Relaxed structures: C2/m CuAl(001) on R-3m RbTbS2(10-14)

3 cells of CuAl(001) on 2 of RbTbS2(10-14), with [130] along [1-210]; the film is strained by +5.0% and −4.8% in the plane and +0.0% along its normal. The learned potential PET-MAD placed the film on the substrate, for up to three pairs of terminations. DFT then relaxed up to 6 Å on each side of the interface, with the rest of the substrate held and the rest of the film rigid, and the same atoms of each slab alone.

The interface (45 Al, 45 Cu, 14 Rb, 28 S and 14 Tb atoms), relaxed in r2SCAN+rVV10:
146
Lattice="8.1239 0 0 0 8.9391 0 0 0 50.4" pbc="T T F"
S 2.033 0.492 7.343
S 6.095 0.492 7.343
Rb 0.005 6.745 7.303
Rb 4.067 6.745 7.303
Tb -0.001 2.213 7.776
Tb 4.061 2.213 7.776
S 2.032 4.123 7.767
S 6.094 4.123 7.767
S 0 2.313 10.413
S 4.062 2.313 10.413
Tb 2.03 4.22 10.524
Tb 6.092 4.22 10.524
Rb 2.033 8.614 10.518
Rb 6.095 8.614 10.518
S 0 6.056 10.739
S 4.061 6.056 10.739
S 2.031 4.152 13.303
S 6.093 4.152 13.303
Rb 0 1.556 13.526
Rb 4.062 1.556 13.526
Tb 0 6.026 13.526
Tb 4.062 6.026 13.526
S 2.031 7.899 13.748
S 6.093 7.899 13.748
S 0 5.998 16.298
S 4.062 5.998 16.298
Rb 2.031 3.402 16.52
Rb 6.093 3.402 16.52
Tb 2.031 7.872 16.52
Tb 6.093 7.872 16.52
S 0 0.806 16.743
S 4.062 0.806 16.743
S 2.031 7.844 19.293
S 6.093 7.844 19.293
Tb 0 0.778 19.515
Tb 4.062 0.778 19.515
Rb 0 5.248 19.515
Rb 4.062 5.248 19.515
S 2.031 2.652 19.738
S 6.093 2.652 19.738
S 0.002 0.735 22.286
S 4.071 0.718 22.261
Rb 6.123 7.045 22.411
Tb 2.056 2.581 22.531
Tb 6.089 2.613 22.488
Rb 2.002 7.067 22.513
S 0.025 4.425 22.724
S 4.043 4.48 22.722
S 6.037 2.57 25.217
S 2.141 2.549 25.42
S 6.109 6.283 25.448
Rb 4.141 8.856 25.361
Rb 8.046 0.023 25.466
Tb 8.107 4.356 25.468
Tb 4.044 4.551 25.472
S 1.888 6.278 25.664
Cu 5.948 2.971 27.48
Cu 6.219 5.819 27.649
Cu 3.26 2.601 27.66
Cu 0.702 6.131 27.683
Cu 3.186 0.045 28.157
Cu 0.776 8.723 28.271
Al 7.475 1.524 28.945
Al 7.545 4.29 28.912
Al 2.076 4.325 28.984
Al 4.805 7.331 28.978
Al 4.838 1.41 29.085
Al 4.749 4.372 29.141
Al 2.172 7.138 29.255
Al 7.412 7.188 29.445
Al 2.004 1.539 29.563
Cu 6.056 8.917 30.646
Cu 6.223 2.76 30.709
Cu 0.549 3.059 30.725
Cu 3.411 5.808 30.703
Cu 0.88 5.641 30.785
Cu 3.566 8.669 30.779
Al 7.832 0.978 31.949
Al 4.45 1.739 32.021
Al 2.448 3.89 32.012
Cu 4.803 4.307 32.016
Al 7.137 4.753 32.027
Al 5.146 6.925 31.978
Cu 7.51 7.314 32.018
Cu 2.073 1.345 32.079
Al 1.746 7.691 32.06
Cu 6.013 0.012 33.307
Cu 0.597 2.991 33.307
Cu 3.305 5.971 33.307
Cu 6.248 2.73 33.401
Cu 0.832 5.71 33.401
Cu 3.54 8.689 33.401
Al 2.136 1.344 34.609
Al 4.844 4.324 34.609
Al 7.552 7.304 34.609
Al 7.534 1.325 34.841
Al 2.118 4.305 34.841
Al 4.826 7.285 34.841
Al 4.808 1.299 35.075
Al 7.516 4.279 35.075
Al 2.1 7.258 35.075
Cu 3.406 2.896 36.282
Cu 6.114 5.876 36.282
Cu 0.698 8.855 36.282
Cu 0.934 2.636 36.373
Cu 3.642 5.616 36.373
Cu 6.35 8.596 36.373
Al 2.502 0.888 37.619
Cu 4.854 1.294 37.648
Al 5.21 3.867 37.619
Cu 7.562 4.273 37.648
Al 7.918 6.847 37.619
Cu 2.146 7.253 37.648
Al 7.201 1.705 37.675
Al 1.785 4.684 37.675
Al 4.493 7.664 37.675
Cu 3.364 2.929 38.924
Cu 6.072 5.908 38.924
Cu 0.656 8.888 38.924
Cu 0.899 2.683 38.983
Cu 3.607 5.663 38.983
Cu 6.315 8.643 38.983
Al 4.913 1.308 40.174
Al 7.621 4.288 40.174
Al 2.205 7.267 40.174
Al 2.198 1.265 40.419
Al 4.906 4.245 40.419
Al 7.614 7.225 40.419
Al 7.592 1.272 40.665
Al 2.176 4.251 40.665
Al 4.884 7.231 40.665
Cu 6.179 2.873 41.932
Cu 0.763 5.853 41.932
Cu 3.471 8.832 41.932
Cu 3.757 2.582 41.992
Cu 6.465 5.562 41.992
Cu 1.049 8.541 41.992
Al 5.367 0.783 43.03
Al 8.075 3.763 43.03
Al 2.659 6.743 43.03
Cu 7.694 1.252 43.156
Al 1.899 1.692 43.183
Cu 2.278 4.232 43.156
Al 4.607 4.672 43.183
Cu 4.986 7.211 43.156
Al 7.315 7.651 43.183

The slab of R-3m RbTbS2(10-14) alone (14 Rb, 28 S and 14 Tb atoms), relaxed in r2SCAN+rVV10:
56
Lattice="8.1239 0 0 0 8.9391 0 0 0 32" pbc="T T F"
S 2.033 0.492 6.819
S 6.095 0.492 6.819
Rb 0.005 6.745 6.779
Rb 4.067 6.745 6.779
S 2.032 4.123 7.243
S 6.094 4.123 7.243
Tb -0.001 2.213 7.252
Tb 4.061 2.213 7.252
S 0 2.313 9.889
S 4.062 2.313 9.889
Tb 2.03 4.22 10
Tb 6.092 4.22 10
Rb 2.033 8.614 9.994
Rb 6.095 8.614 9.994
S 0 6.056 10.215
S 4.061 6.056 10.215
S 2.031 4.152 12.779
S 6.093 4.152 12.779
Rb 0 1.556 13.002
Rb 4.062 1.556 13.002
Tb 0 6.026 13.002
Tb 4.062 6.026 13.002
S 2.031 7.899 13.225
S 6.093 7.899 13.225
S 0 5.998 15.774
S 4.062 5.998 15.774
Rb 2.031 3.402 15.997
Rb 6.093 3.402 15.997
Tb 2.031 7.872 15.997
Tb 6.093 7.872 15.997
S 0 0.806 16.219
S 4.062 0.806 16.219
S 2.031 7.844 18.769
S 6.093 7.844 18.769
Tb 0 0.778 18.991
Tb 4.062 0.778 18.991
Rb 0 5.248 18.991
Rb 4.062 5.248 18.991
S 2.031 2.652 19.214
S 6.093 2.652 19.214
S 0.001 0.741 21.79
S 4.063 0.741 21.79
Tb 2.032 2.581 21.996
Tb 6.094 2.581 21.996
Rb 2.034 7.129 21.996
Rb 6.096 7.129 21.996
S 0.001 4.497 22.112
S 4.063 4.497 22.112
Tb 0.002 4.593 24.746
Tb 4.064 4.593 24.746
S 2.033 2.681 24.761
S 6.095 2.681 24.761
Rb 0.003 0.065 25.227
Rb 4.065 0.065 25.227
S 2.033 6.328 25.172
S 6.095 6.328 25.172

The strained slab of C2/m CuAl(001) alone (45 Al and 45 Cu atoms), relaxed in r2SCAN+rVV10:
90
Lattice="8.1239 0 0 0 8.9391 0 0 0 28.8" pbc="T T F"
Cu 3.27 0.059 6.689
Cu 5.979 3.04 6.689
Cu 0.562 6.018 6.688
Cu 3.499 2.718 6.768
Cu 6.206 5.697 6.768
Cu 0.791 8.677 6.768
Al 7.53 1.399 7.807
Al 2.112 4.377 7.807
Al 4.821 7.357 7.807
Al 4.902 1.245 7.939
Al 7.608 4.226 7.941
Al 2.193 7.205 7.94
Al 2.044 1.398 8.281
Al 4.75 4.378 8.281
Al 7.459 7.358 8.281
Cu 6.286 2.696 9.601
Cu 0.657 2.948 9.578
Cu 0.87 5.676 9.601
Cu 3.365 5.928 9.578
Cu 3.578 8.655 9.601
Cu 6.073 8.908 9.578
Al 7.885 0.943 10.843
Al 2.469 3.922 10.843
Al 5.177 6.902 10.843
Cu 2.12 1.336 10.901
Al 4.476 1.734 10.892
Cu 4.827 4.316 10.901
Al 7.184 4.713 10.892
Cu 7.535 7.296 10.901
Al 1.768 7.693 10.892
Cu 6.045 0.004 12.166
Cu 0.629 2.983 12.166
Cu 3.337 5.963 12.166
Cu 6.279 2.722 12.259
Cu 0.864 5.702 12.259
Cu 3.572 8.681 12.259
Al 2.168 1.336 13.467
Al 4.875 4.316 13.467
Al 7.583 7.296 13.467
Al 7.566 1.317 13.7
Al 2.15 4.297 13.7
Al 4.858 7.277 13.7
Al 4.84 1.291 13.934
Al 7.548 4.271 13.934
Al 2.132 7.25 13.934
Cu 3.438 2.888 15.14
Cu 6.146 5.868 15.14
Cu 0.73 8.847 15.14
Cu 0.966 2.628 15.232
Cu 3.674 5.608 15.232
Cu 6.382 8.588 15.232
Al 2.534 0.88 16.478
Cu 4.886 1.286 16.506
Al 7.233 1.697 16.534
Al 5.242 3.859 16.478
Cu 7.594 4.265 16.506
Al 1.817 4.676 16.534
Al 7.95 6.839 16.478
Cu 2.178 7.245 16.506
Al 4.525 7.656 16.534
Cu 0.931 2.675 17.842
Cu 3.396 2.921 17.783
Cu 3.639 5.655 17.842
Cu 6.103 5.9 17.783
Cu 6.347 8.635 17.842
Cu 0.688 8.88 17.783
Al 4.945 1.3 19.033
Al 7.653 4.28 19.033
Al 2.237 7.259 19.033
Al 2.23 1.257 19.278
Al 4.938 4.237 19.278
Al 7.646 7.217 19.278
Al 7.624 1.264 19.523
Al 2.208 4.243 19.523
Al 4.916 7.223 19.523
Cu 6.211 2.865 20.791
Cu 0.795 5.845 20.791
Cu 3.503 8.824 20.791
Cu 3.789 2.574 20.851
Cu 6.497 5.554 20.851
Cu 1.081 8.533 20.851
Al 5.399 0.775 21.889
Al 8.107 3.755 21.889
Al 2.691 6.735 21.889
Cu 7.726 1.244 22.015
Al 1.931 1.684 22.042
Cu 2.31 4.224 22.015
Al 4.639 4.664 22.042
Cu 5.018 7.203 22.015
Al 7.347 7.643 22.042

The interface (45 Al, 45 Cu, 14 Rb, 28 S and 14 Tb atoms), relaxed in r2SCAN+rVV10:
146
Lattice="8.1239 0 0 0 8.9391 0 0 0 50.4" pbc="T T F"
S 2.033 0.492 7.294
S 6.095 0.492 7.294
Rb 0.005 6.745 7.254
Rb 4.067 6.745 7.254
Tb -0.001 2.213 7.727
Tb 4.061 2.213 7.727
S 2.032 4.123 7.717
S 6.094 4.123 7.717
S 0 2.313 10.364
S 4.062 2.313 10.364
Tb 2.03 4.22 10.475
Tb 6.092 4.22 10.475
Rb 2.033 8.614 10.468
Rb 6.095 8.614 10.468
S 0 6.056 10.69
S 4.061 6.056 10.69
S 2.031 4.152 13.254
S 6.093 4.152 13.254
Rb 0 1.556 13.477
Rb 4.062 1.556 13.477
Tb 0 6.026 13.477
Tb 4.062 6.026 13.477
S 2.031 7.899 13.699
S 6.093 7.899 13.699
S 0 5.998 16.249
S 4.062 5.998 16.249
Rb 2.031 3.402 16.471
Rb 6.093 3.402 16.471
Tb 2.031 7.872 16.471
Tb 6.093 7.872 16.471
S 0 0.806 16.694
S 4.062 0.806 16.694
S 2.031 7.844 19.243
S 6.093 7.844 19.243
Tb 0 0.778 19.466
Tb 4.062 0.778 19.466
Rb 0 5.248 19.466
Rb 4.062 5.248 19.466
S 2.031 2.652 19.688
S 6.093 2.652 19.688
S 4.08 0.735 22.219
S 8.12 0.737 22.238
Tb 6.093 2.61 22.447
Rb 6.108 7.077 22.441
Tb 2.05 2.6 22.462
Rb 2.028 7.089 22.454
S 8.123 4.475 22.607
S 4.079 4.484 22.719
S 2.049 2.583 25.181
S 6.114 2.588 25.265
Tb 0.041 4.426 25.303
Rb 4.089 8.893 25.345
Rb 8.036 0.043 25.491
Tb 4.045 4.458 25.486
S 1.978 6.29 25.612
S 6.105 6.271 25.575
Cu 6.379 2.992 27.571
Cu 6.701 5.756 27.711
Cu 1.089 6.119 27.726
Cu 4.054 2.618 28.01
Cu 1.401 8.604 28.113
Cu 3.641 0.174 28.221
Al 0.124 4.009 28.795
Al 4.879 4.733 28.987
Al 5.644 0.954 29.1
Cu 7.932 1.4 29.071
Al 2.093 1.877 29.127
Cu 2.509 4.36 29.118
Al 2.963 6.869 29.09
Al 7.584 7.724 29.096
Cu 5.243 7.365 29.168
Cu 6.455 3.046 30.263
Cu 1.045 5.993 30.309
Cu 6.673 5.716 30.375
Cu 3.954 2.783 30.523
Cu 1.263 8.754 30.549
Cu 3.8 0.002 30.612
Al 7.977 1.416 31.632
Al 2.584 4.39 31.669
Al 5.289 7.263 31.713
Al 8.004 4.314 31.811
Al 5.293 1.418 31.923
Al 2.545 7.28 31.915
Al 5.271 4.332 32.115
Al 7.96 7.297 32.106
Al 2.539 1.391 32.17
Cu 6.791 2.684 33.448
Cu 1.139 2.944 33.357
Cu 1.375 5.664 33.448
Cu 3.847 5.924 33.357
Cu 4.083 8.644 33.448
Cu 6.555 8.903 33.357
Al 0.235 0.936 34.694
Cu 2.587 1.342 34.722
Al 2.943 3.916 34.694
Cu 5.295 4.322 34.722
Al 5.651 6.895 34.694
Cu 8.003 7.301 34.722
Al 4.934 1.753 34.75
Al 7.642 4.732 34.75
Al 2.226 7.712 34.75
Cu 6.505 0.004 35.994
Cu 1.089 2.983 35.994
Cu 3.797 5.963 35.994
Cu 6.74 2.722 36.088
Cu 1.324 5.701 36.088
Cu 4.032 8.681 36.088
Al 2.628 1.336 37.296
Al 5.336 4.316 37.296
Al 8.044 7.295 37.296
Al 8.026 1.317 37.528
Al 2.61 4.297 37.528
Al 5.318 7.277 37.528
Al 5.3 1.291 37.762
Al 8.008 4.271 37.762
Al 2.592 7.25 37.762
Cu 1.439 2.647 39.011
Cu 3.911 2.893 38.966
Cu 4.147 5.626 39.011
Cu 6.619 5.873 38.966
Cu 6.855 8.606 39.011
Cu 1.203 8.853 38.966
Al 3.014 0.895 40.313
Cu 5.382 1.292 40.274
Al 5.721 3.875 40.313
Cu 8.09 4.271 40.274
Al 0.305 6.855 40.313
Cu 2.674 7.251 40.274
Al 7.742 1.698 40.355
Al 2.326 4.677 40.355
Al 5.034 7.657 40.355
Cu 3.89 2.899 41.615
Cu 6.598 5.879 41.615
Cu 1.182 8.859 41.615
Cu 1.438 2.683 41.666
Cu 4.146 5.663 41.666
Cu 6.854 8.643 41.666
Al 5.371 1.312 42.841
Al 8.079 4.292 42.841
Al 2.664 7.271 42.841
Al 2.709 1.198 43.224
Al 8.05 1.381 43.242
Al 5.418 4.178 43.224
Al 2.634 4.361 43.242
Al 0.002 7.158 43.224
Al 5.343 7.341 43.242

The strained slab of C2/m CuAl(001) alone (45 Al and 45 Cu atoms), relaxed in r2SCAN+rVV10:
90
Lattice="8.1239 0 0 0 8.9391 0 0 0 28.8" pbc="T T F"
Cu 3.694 0.146 6.716
Cu 4.096 2.643 6.744
Cu 6.402 3.126 6.717
Cu 6.804 5.623 6.744
Cu 0.986 6.106 6.717
Cu 1.388 8.602 6.744
Al 5.649 0.961 7.782
Al 2.166 1.81 7.832
Al 0.233 3.941 7.783
Al 4.874 4.789 7.833
Al 2.941 6.92 7.782
Al 7.582 7.769 7.833
Cu 2.544 4.379 7.95
Cu 7.96 1.399 7.95
Cu 5.252 7.359 7.95
Cu 3.799 0.042 9.244
Cu 6.506 3.022 9.245
Cu 1.091 6.002 9.245
Cu 3.995 2.777 9.286
Cu 6.703 5.757 9.286
Cu 1.287 8.737 9.286
Al 8.032 1.381 10.485
Al 2.615 4.36 10.485
Al 5.324 7.34 10.485
Al 5.317 1.358 10.682
Al 8.024 4.338 10.683
Al 2.609 7.318 10.682
Al 2.581 1.379 10.934
Al 5.288 4.359 10.933
Al 7.997 7.339 10.934
Cu 6.828 2.692 12.245
Cu 1.176 2.951 12.153
Cu 1.412 5.672 12.245
Cu 3.884 5.931 12.153
Cu 4.12 8.651 12.245
Cu 6.592 8.911 12.153
Al 0.272 0.943 13.49
Cu 2.624 1.349 13.519
Al 4.971 1.76 13.547
Al 2.98 3.923 13.49
Cu 5.332 4.329 13.519
Al 7.679 4.74 13.547
Al 5.688 6.903 13.49
Cu 8.04 7.309 13.519
Al 2.263 7.72 13.547
Cu 6.542 0.011 14.79
Cu 1.126 2.991 14.79
Cu 3.834 5.97 14.79
Cu 6.777 2.729 14.884
Cu 1.361 5.709 14.884
Cu 4.069 8.688 14.884
Al 2.665 1.343 16.092
Al 5.373 4.323 16.092
Al 8.081 7.303 16.092
Al 8.063 1.325 16.325
Al 2.647 4.304 16.325
Al 5.355 7.284 16.325
Al 5.337 1.298 16.558
Al 8.045 4.278 16.558
Al 2.629 7.258 16.558
Cu 1.476 2.654 17.807
Cu 3.947 2.901 17.763
Cu 4.184 5.634 17.807
Cu 6.655 5.881 17.763
Cu 6.892 8.614 17.807
Cu 1.24 8.861 17.763
Al 3.05 0.903 19.109
Cu 5.419 1.299 19.071
Al 5.758 3.882 19.109
Cu 0.003 4.279 19.071
Al 0.342 6.862 19.109
Cu 2.711 7.258 19.071
Al 7.779 1.705 19.151
Al 2.363 4.685 19.151
Al 5.071 7.664 19.151
Cu 3.927 2.907 20.411
Cu 6.635 5.887 20.411
Cu 1.219 8.866 20.411
Cu 1.475 2.691 20.462
Cu 4.183 5.671 20.462
Cu 6.891 8.65 20.462
Al 5.408 1.319 21.638
Al 8.116 4.299 21.638
Al 2.7 7.279 21.638
Al 2.746 1.206 22.021
Al 8.087 1.389 22.039
Al 5.454 4.186 22.021
Al 2.671 4.368 22.039
Al 0.038 7.165 22.021
Al 5.379 7.348 22.039

The interface (45 Al, 45 Cu, 14 Rb, 28 S and 14 Tb atoms), relaxed in r2SCAN+rVV10:
146
Lattice="8.1239 0 0 0 8.9391 0 0 0 50.4" pbc="T T F"
Rb 0.005 6.745 7.147
Rb 4.067 6.745 7.147
S 2.033 0.492 7.187
S 6.095 0.492 7.187
Tb -0.001 2.213 7.62
Tb 4.061 2.213 7.62
S 2.032 4.123 7.61
S 6.094 4.123 7.61
S 0 2.313 10.257
S 4.062 2.313 10.257
Tb 2.03 4.22 10.367
Tb 6.092 4.22 10.367
Rb 2.033 8.614 10.361
Rb 6.095 8.614 10.361
S 0 6.056 10.582
S 4.061 6.056 10.582
S 2.031 4.152 13.147
S 6.093 4.152 13.147
Rb 0 1.556 13.369
Rb 4.062 1.556 13.369
Tb 0 6.026 13.369
Tb 4.062 6.026 13.369
S 2.031 7.899 13.592
S 6.093 7.899 13.592
S 0 5.998 16.142
S 4.062 5.998 16.142
Rb 2.031 3.402 16.364
Rb 6.093 3.402 16.364
Tb 2.031 7.872 16.364
Tb 6.093 7.872 16.364
S 0 0.806 16.587
S 4.062 0.806 16.587
S 2.031 7.844 19.136
S 6.093 7.844 19.136
Tb 0 0.778 19.359
Tb 4.062 0.778 19.359
Rb 0 5.248 19.359
Rb 4.062 5.248 19.359
S 2.031 2.652 19.581
S 6.093 2.652 19.581
S 4.061 0.726 22.136
S 8.115 0.739 22.094
Tb 6.077 2.602 22.348
Rb 2.028 7.057 22.28
Rb 6.081 7.059 22.287
Tb 2.036 2.615 22.356
S 8.106 4.444 22.526
S 4.064 4.469 22.639
S 2.011 2.571 25.128
Rb 8.091 8.891 25.143
S 6.065 2.562 25.244
Tb 8.104 4.391 25.268
Rb 3.975 0.032 25.354
S 1.913 6.296 25.356
S 6.143 6.271 25.366
Tb 4.027 4.467 25.466
Cu 1.367 2.74 27.516
Al 1.734 5.874 27.644
Al 6.995 2.429 27.683
Al 6.415 6.345 27.703
Cu 6.796 8.897 28.096
Cu 4.061 5.918 28.19
Al 0.927 0.42 28.401
Al 4.609 8.286 28.413
Al 3.351 3.659 28.572
Cu 8.08 4.516 28.683
Cu 5.633 4.275 29.125
Cu 5.33 1.604 29.237
Cu 0.112 7.147 29.184
Cu 2.896 1.307 29.268
Cu 2.576 7.544 29.332
Al 1.395 2.846 30.411
Al 6.834 8.752 30.55
Al 1.476 5.66 30.564
Al 4.24 5.782 30.613
Al 6.879 2.937 30.676
Al 6.91 5.757 30.924
Al 4.115 8.887 30.895
Al 4.13 2.806 31.07
Al 1.395 8.778 31.077
Cu 0.015 1.484 32.204
Cu 2.72 4.429 32.247
Cu 2.937 7.112 32.245
Cu 5.464 7.362 32.228
Cu 5.699 1.214 32.299
Cu 0.266 4.168 32.294
Al 3.836 0.256 33.61
Al 1.845 2.418 33.553
Cu 4.196 2.824 33.582
Al 6.544 3.235 33.61
Al 4.553 5.398 33.553
Cu 6.904 5.804 33.582
Al 1.128 6.215 33.61
Al 7.261 8.378 33.553
Cu 1.488 8.784 33.582
Cu 5.641 1.224 34.947
Cu 8.114 1.486 34.854
Cu 0.225 4.204 34.947
Cu 2.699 4.466 34.854
Cu 2.933 7.184 34.947
Cu 5.407 7.445 34.854
Al 4.237 2.818 36.155
Al 6.945 5.798 36.155
Al 1.529 8.778 36.155
Al 1.512 2.8 36.388
Al 4.22 5.779 36.388
Al 6.928 8.759 36.388
Al 6.909 2.773 36.622
Al 1.493 5.753 36.622
Al 4.201 8.733 36.622
Cu 2.8 1.39 37.828
Cu 5.507 4.37 37.828
Cu 0.091 7.35 37.828
Cu 0.328 1.131 37.92
Cu 3.036 4.111 37.92
Cu 5.744 7.09 37.92
Al 6.609 0.198 39.23
Al 4.62 2.373 39.159
Cu 6.971 2.777 39.172
Al 1.193 3.178 39.23
Al 7.328 5.353 39.159
Cu 1.555 5.756 39.172
Al 3.901 6.157 39.23
Al 1.912 8.333 39.159
Cu 4.263 8.736 39.172
Cu 2.79 1.415 40.447
Cu 5.498 4.394 40.447
Cu 0.082 7.374 40.447
Cu 0.319 1.169 40.478
Cu 3.027 4.149 40.478
Cu 5.735 7.128 40.478
Al 7.042 2.72 41.738
Al 1.626 5.7 41.738
Al 4.334 8.679 41.738
Al 4.204 2.857 42.088
Al 6.912 5.837 42.088
Al 1.496 8.816 42.088
Al 1.563 2.715 42.209
Al 4.271 5.695 42.209
Al 6.979 8.675 42.209
Cu 3.113 1.089 43.334
Cu 5.605 1.381 43.253
Cu 5.821 4.069 43.334
Cu 0.189 4.361 43.253
Cu 0.405 7.048 43.334
Cu 2.897 7.341 43.253

The strained slab of C2/m CuAl(001) alone (45 Al and 45 Cu atoms), relaxed in r2SCAN+rVV10:
90
Lattice="8.1239 0 0 0 8.9391 0 0 0 28.8" pbc="T T F"
Al 7.175 2.45 6.707
Cu 1.379 2.905 6.729
Al 1.759 5.429 6.707
Cu 4.087 5.885 6.729
Al 4.467 8.409 6.707
Cu 6.795 8.864 6.729
Al 0.993 0.398 6.859
Al 3.701 3.377 6.859
Al 6.408 6.357 6.859
Cu 5.315 1.558 7.88
Cu 8.023 4.537 7.88
Cu 2.607 7.517 7.88
Cu 2.88 1.282 7.956
Cu 5.588 4.262 7.956
Cu 0.172 7.241 7.956
Al 1.453 2.857 9.219
Al 4.161 5.837 9.219
Al 6.869 8.817 9.219
Al 6.859 2.856 9.462
Al 1.443 5.835 9.462
Al 4.151 8.815 9.462
Al 4.142 2.827 9.729
Al 6.85 5.806 9.729
Al 1.434 8.786 9.729
Cu 0.027 1.445 10.941
Cu 2.735 4.425 10.941
Cu 5.442 7.405 10.941
Cu 5.67 1.19 10.995
Cu 0.254 4.169 10.995
Cu 2.962 7.149 10.995
Al 3.827 0.265 12.321
Al 1.837 2.428 12.264
Cu 4.188 2.834 12.293
Al 6.535 3.245 12.321
Al 4.545 5.408 12.264
Cu 6.896 5.814 12.293
Al 1.119 6.224 12.321
Al 7.253 8.387 12.264
Cu 1.48 8.793 12.293
Cu 8.106 1.495 13.564
Cu 2.69 4.475 13.564
Cu 5.398 7.455 13.564
Cu 5.633 1.234 13.658
Cu 0.217 4.214 13.658
Cu 2.925 7.193 13.658
Al 4.229 2.828 14.866
Al 6.937 5.808 14.866
Al 1.521 8.787 14.866
Al 1.504 2.809 15.098
Al 4.212 5.789 15.098
Al 6.92 8.768 15.098
Al 6.901 2.783 15.332
Al 1.485 5.763 15.332
Al 4.193 8.742 15.332
Cu 2.791 1.4 16.539
Cu 5.499 4.38 16.539
Cu 0.083 7.359 16.539
Cu 0.32 1.14 16.631
Cu 3.028 4.12 16.631
Cu 5.736 7.1 16.631
Al 6.601 0.208 17.941
Al 4.612 2.383 17.869
Cu 6.963 2.786 17.883
Al 1.185 3.187 17.941
Al 7.32 5.363 17.869
Cu 1.547 5.766 17.883
Al 3.893 6.167 17.941
Al 1.904 8.342 17.869
Cu 4.255 8.746 17.883
Cu 0.31 1.178 19.189
Cu 2.782 1.424 19.158
Cu 3.018 4.158 19.189
Cu 5.49 4.404 19.158
Cu 5.726 7.138 19.189
Cu 0.074 7.384 19.158
Al 7.034 2.729 20.449
Al 1.618 5.709 20.449
Al 4.326 8.689 20.449
Al 4.196 2.866 20.799
Al 6.904 5.846 20.799
Al 1.488 8.826 20.799
Al 1.555 2.724 20.92
Al 4.263 5.704 20.92
Al 6.971 8.684 20.92
Cu 3.105 1.099 22.045
Cu 5.597 1.391 21.963
Cu 5.812 4.078 22.045
Cu 0.181 4.37 21.963
Cu 0.397 7.058 22.045
Cu 2.889 7.35 21.963
